Relaxed structures: I4/mmm In(110) on I4/mcm Nb5Si3(100)

9 cells of In(110) on 2 of Nb5Si3(100), with [1-1-1] along [010]; the film is strained by +1.6% and +0.4% in the plane and −1.8% along its normal. The learned potential PET-MAD placed the film on the substrate, for up to three pairs of terminations. DFT then relaxed up to 6 Å on each side of the interface, with the rest of the substrate held and the rest of the film rigid, and the same atoms of each slab alone.

The interface (In45Nb60Si36), relaxed in r2SCAN+rVV10:
141
Lattice="0 10.0308 0 -10.103 0 0 0 0 38.4" pbc="T T F"
Si -5.054 1.534 6.725
Si -0.003 1.534 6.725
Si -7.581 8.493 6.722
Si -2.529 8.493 6.722
Nb -5.051 4.095 7.329
Nb 0 4.095 7.329
Nb -7.582 5.937 7.326
Nb -2.531 5.937 7.326
Nb -7.577 0.841 7.752
Nb -2.526 0.841 7.752
Nb -10.1 9.186 7.756
Nb -5.048 9.186 7.756
Si -7.577 3.43 8.292
Si -2.526 3.43 8.292
Si -5.057 6.596 8.289
Si -0.005 6.596 8.289
Nb -10.099 2.236 9.263
Nb -5.047 2.236 9.263
Nb -7.58 7.793 9.262
Nb -2.528 7.793 9.262
Si -8.839 0 9.94
Si -6.314 -0.001 9.938
Si -3.788 0 9.94
Si -1.263 -0.001 9.938
Nb -8.841 5.017 10
Nb -6.316 5.015 10.003
Nb -3.789 5.017 10
Nb -1.264 5.015 10.003
Nb -5.053 7.817 10.75
Nb -0.001 7.817 10.75
Nb -7.574 2.214 10.753
Nb -2.522 2.214 10.753
Si -10.1 3.367 11.64
Si -5.049 3.367 11.64
Si -7.579 6.663 11.641
Si -2.528 6.663 11.641
Nb -5.051 0.765 12.166
Nb 0 0.765 12.166
Nb -7.577 9.265 12.166
Nb -2.526 9.265 12.166
Nb -7.577 4.25 12.788
Nb -2.526 4.25 12.788
Nb -5.051 5.781 12.788
Nb 0 5.781 12.788
Si -7.577 1.65 13.334
Si -2.526 1.65 13.334
Si -5.051 8.381 13.334
Si 0 8.381 13.334
Nb -5.051 2.819 14.219
Nb 0 2.819 14.219
Nb -7.577 7.212 14.219
Nb -2.526 7.212 14.219
Nb -8.84 0 14.984
Nb -6.314 0 14.984
Nb -3.789 0 14.984
Nb -1.263 0 14.984
Si -8.84 5.015 14.984
Si -6.314 5.015 14.984
Si -3.789 5.015 14.984
Si -1.263 5.015 14.984
Nb -7.576 2.818 15.767
Nb -2.527 2.819 15.764
Nb -10.101 7.212 15.766
Nb -5.053 7.214 15.762
Si -0.001 1.643 16.625
Si -5.051 1.651 16.618
Si -7.582 8.379 16.624
Si -2.526 8.381 16.624
Nb -10.1 4.235 17.204
Nb -5.055 4.254 17.194
Nb -7.578 5.774 17.204
Nb -2.529 5.783 17.2
Nb -7.584 0.754 17.807
Nb -2.52 0.754 17.81
Nb -5.069 9.274 17.792
Nb -0.007 9.272 17.821
Si -7.59 3.367 18.383
Si -2.526 3.375 18.361
Si -0.005 6.635 18.359
Si -5.062 6.671 18.364
Nb -5.07 2.177 19.162
Nb -0.008 2.171 19.185
Nb -7.584 7.854 19.183
Nb -2.533 7.862 19.182
Si -3.811 0.008 19.997
Nb -8.845 5.011 20.046
Nb -6.307 5.015 20.017
Nb -3.806 5.019 19.999
Nb -1.273 5.018 20.045
Si -6.324 10.027 20.038
Si -8.844 0.001 20.052
Si -1.268 10.029 20.097
Nb -7.574 2.167 20.731
Nb -2.535 2.174 20.681
Nb -0.004 7.838 20.663
Nb -5.053 7.861 20.726
In -5.073 2.832 21.992
In -0.008 2.947 22.003
In -7.535 7.069 21.974
In -2.563 7.052 21.979
In -3.271 9.986 22.663
In -6.396 0.078 22.818
In -2.718 4.209 22.815
In -9.549 9.819 22.782
In -7.463 4.258 22.926
In -10.049 5.937 22.93
In -5.091 7.285 23.765
In -1.433 1.612 24.477
In -8.264 1.888 24.69
In -1.492 8.275 24.761
In -5.093 4.516 24.874
In -8.11 8.04 25.009
In -4.696 1.339 25.062
In -1.337 4.822 25.256
In -9.805 3.123 27.221
In -6.437 3.123 27.221
In -3.07 3.123 27.221
In -9.805 6.467 27.221
In -6.437 6.467 27.221
In -3.07 6.467 27.221
In -9.805 9.81 27.221
In -6.437 9.81 27.221
In -3.07 9.81 27.221
In -8.121 1.444 29.513
In -4.753 1.444 29.513
In -1.385 1.444 29.513
In -8.121 4.787 29.513
In -4.753 4.787 29.513
In -1.385 4.787 29.513
In -8.121 8.131 29.513
In -4.753 8.131 29.513
In -1.385 8.131 29.513
In -9.804 3.12 31.827
In -6.437 3.12 31.827
In -3.069 3.12 31.827
In -9.804 6.464 31.827
In -6.437 6.464 31.827
In -3.069 6.464 31.827
In -9.804 9.807 31.827
In -6.437 9.807 31.827
In -3.069 9.807 31.827

The strained slab of I4/mmm In(110) alone (In45), relaxed in r2SCAN+rVV10:
45
Lattice="0 10.0308 0 -10.103 0 0 0 0 22.4" pbc="T T F"
In -9.85 2.978 6.39
In -6.482 2.978 6.39
In -3.115 2.978 6.39
In -9.85 6.321 6.39
In -6.482 6.321 6.39
In -3.115 6.321 6.39
In -9.85 9.665 6.39
In -6.482 9.665 6.39
In -3.115 9.665 6.39
In -8.166 1.306 8.819
In -4.798 1.306 8.819
In -1.431 1.306 8.819
In -8.166 4.649 8.819
In -4.798 4.649 8.819
In -1.431 4.649 8.819
In -8.166 7.993 8.819
In -4.798 7.993 8.819
In -1.431 7.993 8.819
In -9.849 2.978 11.2
In -6.482 2.978 11.2
In -3.114 2.978 11.2
In -9.849 6.322 11.2
In -6.482 6.322 11.2
In -3.114 6.322 11.2
In -9.849 9.665 11.2
In -6.482 9.665 11.2
In -3.114 9.665 11.2
In -8.165 1.298 13.492
In -4.797 1.298 13.492
In -1.43 1.298 13.492
In -8.165 4.642 13.492
In -4.797 4.642 13.492
In -1.43 4.642 13.492
In -8.165 7.986 13.492
In -4.797 7.986 13.492
In -1.43 7.986 13.492
In -9.848 2.975 15.806
In -6.481 2.975 15.806
In -3.113 2.975 15.806
In -9.848 6.318 15.806
In -6.481 6.318 15.806
In -3.113 6.318 15.806
In -9.848 9.662 15.806
In -6.481 9.662 15.806
In -3.113 9.662 15.806

The interface (In45Nb60Si36), relaxed in r2SCAN+rVV10:
141
Lattice="0 10.0308 0 -10.103 0 0 0 0 38.4" pbc="T T F"
Nb -7.581 0.714 6.729
Nb -2.53 0.714 6.729
Nb -5.052 9.311 6.725
Nb 0 9.311 6.725
Si -7.581 3.23 7.169
Si -2.53 3.23 7.169
Si -5.058 6.802 7.17
Si -0.007 6.802 7.17
Nb -10.101 2.168 7.94
Nb -5.049 2.168 7.94
Nb -7.58 7.868 7.937
Nb -2.528 7.868 7.937
Nb -8.84 5.018 8.707
Nb -6.314 5.014 8.711
Nb -3.789 5.018 8.707
Nb -1.262 5.014 8.711
Si -8.84 0.001 8.819
Si -6.314 0 8.817
Si -3.788 0.001 8.819
Si -1.262 0 8.817
Nb -7.574 2.169 9.596
Nb -2.523 2.169 9.596
Nb -5.052 7.864 9.596
Nb 0 7.864 9.596
Si -10.1 3.369 10.377
Si -5.048 3.369 10.377
Si -7.578 6.664 10.375
Si -2.526 6.664 10.375
Nb -10.102 0.781 10.972
Nb -5.05 0.781 10.972
Nb -7.575 9.252 10.971
Nb -2.523 9.252 10.971
Nb -7.577 4.253 11.563
Nb -2.525 4.253 11.563
Nb -5.051 5.782 11.565
Nb 0 5.782 11.565
Si -7.577 1.65 12.122
Si -2.526 1.65 12.122
Si -5.051 8.381 12.122
Si 0 8.381 12.122
Nb -5.051 2.819 13.007
Nb 0 2.819 13.007
Nb -7.577 7.212 13.007
Nb -2.526 7.212 13.007
Nb -8.84 0 13.772
Nb -6.314 0 13.772
Nb -3.789 0 13.772
Nb -1.263 0 13.772
Si -8.84 5.015 13.772
Si -6.314 5.015 13.772
Si -3.789 5.015 13.772
Si -1.263 5.015 13.772
Nb -7.577 2.819 14.538
Nb -2.526 2.819 14.538
Nb -5.051 7.212 14.538
Nb 0 7.212 14.538
Si -5.051 1.65 15.422
Si 0 1.65 15.422
Si -7.577 8.381 15.422
Si -2.526 8.381 15.422
Nb -5.047 4.259 15.982
Nb -0.004 4.261 15.98
Nb -7.575 5.779 15.975
Nb -2.526 5.776 15.985
Nb -7.571 0.762 16.611
Nb -2.519 0.766 16.618
Nb -10.1 9.271 16.618
Nb -5.047 9.268 16.617
Si -7.571 3.352 17.124
Si -5.05 6.681 17.148
Si -2.524 3.364 17.164
Si -10.094 6.683 17.151
Nb -10.099 2.151 17.948
Nb -5.032 2.15 17.953
Nb -7.559 7.887 17.961
Nb -2.51 7.896 17.963
Nb -8.826 5.007 18.748
Si -8.821 0.004 18.835
Si -6.3 0.001 18.834
Si -3.775 0.002 18.835
Si -1.25 0.026 18.85
Nb -6.32 5.007 18.755
Nb -3.8 5.035 18.801
Nb -1.265 5.034 18.798
Nb -7.561 2.214 19.546
Nb -2.538 2.219 19.63
Nb -5.026 7.823 19.6
Nb -0.011 7.838 19.602
Si -5.113 3.232 20.314
Si -10.047 3.254 20.282
Si -7.584 6.798 20.307
Si -2.523 6.805 20.33
Nb -10.033 0.84 20.979
Nb -5.034 0.787 20.971
Nb -2.498 9.241 20.982
Nb -7.549 9.258 20.996
In -9.823 5.646 21.55
In -2.623 4.387 21.61
In -5.527 5.58 21.667
In -7.306 1.777 22.527
In -10.099 8.511 22.546
In -5.011 8.45 22.541
In -2.519 1.589 22.6
In -9.856 3.007 23.134
In -2.536 7.022 23.248
In -7.523 7.648 23.848
In -4.425 3.88 24.109
In -7.406 4.512 24.264
In -5.071 0.862 24.424
In -0.029 6.135 24.621
In -8.691 0.235 24.776
In -1.761 9.659 24.866
In -4.92 6.743 25.125
In -1.735 3.036 25.245
In -6.784 1.421 27.246
In -3.416 1.421 27.246
In -0.048 1.421 27.246
In -6.784 4.764 27.246
In -3.416 4.764 27.246
In -0.048 4.764 27.246
In -6.784 8.108 27.246
In -3.416 8.108 27.246
In -0.048 8.108 27.246
In -8.467 3.084 29.538
In -5.099 3.084 29.538
In -1.732 3.084 29.538
In -8.467 6.428 29.538
In -5.099 6.428 29.538
In -1.732 6.428 29.538
In -8.467 9.771 29.538
In -5.099 9.771 29.538
In -1.732 9.771 29.538
In -6.783 1.417 31.852
In -3.415 1.417 31.852
In -0.047 1.417 31.852
In -6.783 4.761 31.852
In -3.415 4.761 31.852
In -0.047 4.761 31.852
In -6.783 8.104 31.852
In -3.415 8.104 31.852
In -0.047 8.104 31.852

The interface (In45Nb60Si36), relaxed in r2SCAN+rVV10:
141
Lattice="0 10.0308 0 -10.103 0 0 0 0 38.4" pbc="T T F"
Nb -10.098 2.696 6.761
Nb -5.046 2.696 6.761
Nb -7.572 7.335 6.76
Nb -2.52 7.335 6.76
Si -8.835 5.016 7.186
Si -6.308 5.016 7.188
Si -3.784 5.016 7.186
Si -1.257 5.016 7.188
Nb -6.314 0.007 7.41
Nb -1.262 0.007 7.41
Nb -8.843 10.026 7.411
Nb -3.792 10.026 7.411
Nb -7.57 2.828 8.098
Nb -2.519 2.828 8.098
Nb -10.096 7.205 8.099
Nb -5.045 7.205 8.099
Si -5.051 1.646 9.042
Si 0 1.646 9.042
Si -7.573 8.387 9.04
Si -2.521 8.387 9.04
Nb -10.098 4.263 9.485
Nb -5.046 4.263 9.485
Nb -7.574 5.771 9.483
Nb -2.522 5.771 9.483
Nb -7.578 0.768 10.176
Nb -2.527 0.768 10.176
Nb -5.053 9.267 10.176
Nb -0.001 9.267 10.176
Si -7.578 3.377 10.686
Si -2.527 3.377 10.686
Si -5.053 6.655 10.687
Si -0.002 6.655 10.687
Nb -5.051 2.197 11.584
Nb 0 2.197 11.584
Nb -7.577 7.834 11.584
Nb -2.526 7.834 11.584
Si -8.84 0 12.35
Si -6.314 0 12.35
Si -3.789 0 12.35
Si -1.263 0 12.35
Nb -8.84 5.015 12.35
Nb -6.314 5.015 12.35
Nb -3.789 5.015 12.35
Nb -1.263 5.015 12.35
Nb -7.577 2.197 13.115
Nb -2.526 2.197 13.115
Nb -5.051 7.834 13.115
Nb 0 7.834 13.115
Si -5.051 3.365 14
Si 0 3.365 14
Si -7.577 6.666 14
Si -2.526 6.666 14
Nb -5.051 0.765 14.546
Nb 0 0.765 14.546
Nb -7.577 9.265 14.546
Nb -2.526 9.265 14.546
Nb -7.577 4.25 15.168
Nb -2.526 4.25 15.168
Nb -5.051 5.781 15.168
Nb 0 5.781 15.168
Si -2.527 1.641 15.707
Si -7.578 1.66 15.699
Si -5.053 8.374 15.708
Si -0.001 8.374 15.708
Nb -5.043 2.846 16.569
Nb -0.009 2.846 16.569
Nb -7.577 7.207 16.576
Nb -2.526 7.182 16.582
Nb -8.849 0.018 17.328
Nb -6.311 0.017 17.328
Si -8.834 5.029 17.389
Si -6.318 5.027 17.389
Si -3.779 5.004 17.411
Si -1.271 5.003 17.411
Nb -3.789 10.02 17.365
Nb -1.269 10.02 17.364
Nb -7.577 2.834 18.115
Nb -2.527 2.777 18.125
Nb -5.046 7.205 18.136
Nb -0.007 7.205 18.136
Si -5.033 1.654 18.957
Si -0.024 1.657 18.956
Si -7.584 8.448 18.979
Si -2.531 8.359 19.019
Nb -10.073 4.213 19.57
Nb -5.073 4.21 19.569
Nb -2.519 5.762 19.629
Nb -7.567 5.868 19.608
Nb -10.073 9.225 20.021
Nb -5.105 9.223 20.026
Nb -7.586 0.871 20.172
Nb -2.538 0.622 20.322
Si -2.51 3.287 20.635
Si -7.577 3.511 20.672
Si -10.002 6.635 20.694
Si -5.124 6.632 20.696
In -5.018 1.818 21.688
In -0.054 1.8 21.686
In -7.593 8.626 21.955
In -4.051 4.885 22.429
In -0.938 4.873 22.431
In -7.519 5.612 22.558
In -4.019 8.641 22.582
In -1.076 8.632 22.56
In -7.586 1.781 23.173
In -2.547 1.376 23.381
In -9.162 7.476 24.596
In -9.87 0.571 24.696
In -5.334 0.551 24.744
In -9.188 4.027 24.724
In -5.866 3.967 24.72
In -5.894 7.388 24.651
In -2.487 7.124 24.799
In -2.483 3.89 24.87
In -7.527 2.121 27.041
In -4.159 2.121 27.041
In -0.792 2.121 27.041
In -7.527 5.465 27.041
In -4.159 5.465 27.041
In -0.792 5.465 27.041
In -7.527 8.809 27.041
In -4.159 8.809 27.041
In -0.792 8.809 27.041
In -9.21 0.442 29.333
In -5.843 0.442 29.333
In -2.475 0.442 29.333
In -9.21 3.785 29.333
In -5.843 3.785 29.333
In -2.475 3.785 29.333
In -9.21 7.129 29.333
In -5.843 7.129 29.333
In -2.475 7.129 29.333
In -7.526 2.118 31.647
In -4.159 2.118 31.647
In -0.791 2.118 31.647
In -7.526 5.462 31.647
In -4.159 5.462 31.647
In -0.791 5.462 31.647
In -7.526 8.805 31.647
In -4.159 8.805 31.647
In -0.791 8.805 31.647
